Relaxed crystal structures

Cd2Os(CN)6 (P-31m), relaxed in r2SCAN+rVV10:
{"group": "P-31m", "cell": {"a": 6.323, "c": 6.603}, "sites": [["Cd", "2c", "1/3", "2/3", 0], ["Os", "1b", 0, 0, 0.5], ["C", "6k", 0.252, 0, 0.316], ["N", "6k", 0.3902, 0, 0.1972]]}

Mg2Os(CN)6 (P-31m), relaxed in r2SCAN+rVV10:
{"group": "P-31m", "cell": {"a": 5.933, "c": 6.773}, "sites": [["Mg", "2c", "1/3", "2/3", 0], ["Os", "1b", 0, 0, 0.5], ["C", "6k", 0.2607, 0, 0.3125], ["N", "6k", 0.3909, 0, 0.1824]]}

Be2Os(CN)6 (Immm), relaxed in r2SCAN+rVV10:
{"group": "Immm", "cell": {"a": 8.494, "b": 7.412, "c": 8.92}, "sites": [["Be", "4f", 0.3587, 0.5, 0], ["Os", "2a", 0, 0, 0], ["C", "4i", 0, 0, 0.2219], ["N", "4i", 0, 0, 0.3538], ["C", "8n", 0.1646, 0.1966, 0], ["N", "8n", 0.2543, 0.3148, 0]]}

Be2Os(CN)6 (Immm), relaxed in r2SCAN:
{"group": "Immm", "cell": {"a": 8.522, "b": 7.409, "c": 8.931}, "sites": [["Be", "4f", 0.3586, 0.5, 0], ["Os", "2a", 0, 0, 0], ["C", "4i", 0, 0, 0.222], ["N", "4i", 0, 0, 0.3537], ["C", "8n", 0.1644, 0.1968, 0], ["N", "8n", 0.2541, 0.3146, 0]]}

Zn2Os(CN)6 (Immm), relaxed in r2SCAN+rVV10:
{"group": "Immm", "cell": {"a": 9.25, "b": 7.869, "c": 9.196}, "sites": [["Zn", "4f", 0.3415, 0.5, 0], ["Os", "2a", 0, 0, 0], ["C", "4i", 0, 0, 0.2158], ["N", "4i", 0, 0, 0.344], ["C", "8n", 0.1518, 0.1844, 0], ["N", "8n", 0.2362, 0.2939, 0]]}

Pb2Os(CN)6 (P-3), relaxed in r2SCAN+rVV10:
{"group": "P-3", "cell": {"a": 7.256, "c": 5.446}, "sites": [["Pb", "2d", "2/3", "1/3", 0.606], ["Os", "1a", 0, 0, 0], ["C", "6g", 0.2546, 0.0627, 0.206], ["N", "6g", 0.4057, 0.0928, 0.3167]]}

Be2Os(CN)6 (P-3m1), relaxed in r2SCAN+rVV10:
{"group": "P-3m1", "cell": {"a": 7.537, "c": 5.221}, "sites": [["Be", "2d", "1/3", "2/3", 0.3266], ["Os", "1a", 0, 0, 0], ["C", "6i", 0.1301, -0.1301, 0.2053], ["N", "6i", 0.2109, -0.2109, 0.3004]]}

Be2Os(CN)6 (P1), relaxed in r2SCAN+rVV10:
{"group": "P1", "cell": {"a": 5.853, "b": 6.123, "c": 6.199, "alpha": 93.4, "beta": 94.49, "gamma": 119.72}, "sites": [["Os", "1a", 0, 0, 0], ["Be", "1a", 0.7959, 0.4253, 0.4103], ["Be", "1a", 0.3868, 0.5839, 0.4822], ["N", "1a", 0.5372, 0.158, 0.2923], ["N", "1a", 0.0829, 0.4727, 0.2962], ["N", "1a", -0.3491, -0.3574, 0.3321], ["N", "1a", -0.5003, -0.1549, -0.3419], ["N", "1a", -0.1178, -0.4756, -0.3272], ["N", "1a", 0.3008, 0.3462, -0.3645], ["C", "1a", 0.3383, 0.0741, 0.1781], ["C", "1a", 0.0451, 0.2984, 0.1715], ["C", "1a", -0.2188, -0.2199, 0.2096], ["C", "1a", -0.3257, -0.0749, -0.2013], ["C", "1a", -0.0552, -0.3103, -0.1913], ["C", "1a", 0.2049, 0.2182, -0.2295]]}

Be2Os(CN)6 (Immm), relaxed in PBEsol:
{"group": "Immm", "cell": {"a": 8.496, "b": 7.402, "c": 8.929}, "sites": [["Be", "4f", 0.3595, 0.5, 0], ["Os", "2a", 0, 0, 0], ["C", "4i", 0, 0, 0.221], ["N", "4i", 0, 0, 0.3537], ["C", "8n", 0.1639, 0.1962, 0], ["N", "8n", 0.2544, 0.3149, 0]]}

AlOs(CN)5 (Imm2), relaxed in r2SCAN+rVV10:
{"group": "Imm2", "cell": {"a": 9.351, "b": 9.336, "c": 5.224}, "sites": [["Os", "2a", 0, 0, 0], ["Al", "2b", 0, 0.5, 0.7451], ["C", "2a", 0, 0, 0.3801], ["N", "2a", 0, 0, 0.6023], ["C", "4c", 0.2126, 0, 0.0196], ["N", "4c", 0.3363, 0, 0.0538], ["C", "4d", 0, 0.2128, -0.0246], ["N", "4d", 0, 0.3363, -0.0628]]}

ThOs(CN)6 (P312), relaxed in r2SCAN+rVV10:
{"group": "P312", "cell": {"a": 6.709, "c": 6.749}, "sites": [["Os", "1a", 0, 0, 0], ["Th", "1f", "2/3", "1/3", 0.5], ["C", "6l", 0.2469, 0.013, 0.1762], ["N", "6l", 0.3924, 0.035, 0.2857]]}

Mg2Os(CN)6 (Immm), relaxed in r2SCAN+rVV10:
{"group": "Immm", "cell": {"a": 9.585, "b": 7.952, "c": 9.227}, "sites": [["Mg", "4f", 0.3411, 0.5, 0], ["Os", "2a", 0, 0, 0], ["C", "4i", 0, 0, 0.2148], ["N", "4i", 0, 0, 0.3426], ["C", "8n", 0.1472, 0.182, 0], ["N", "8n", 0.2293, 0.2898, 0]]}
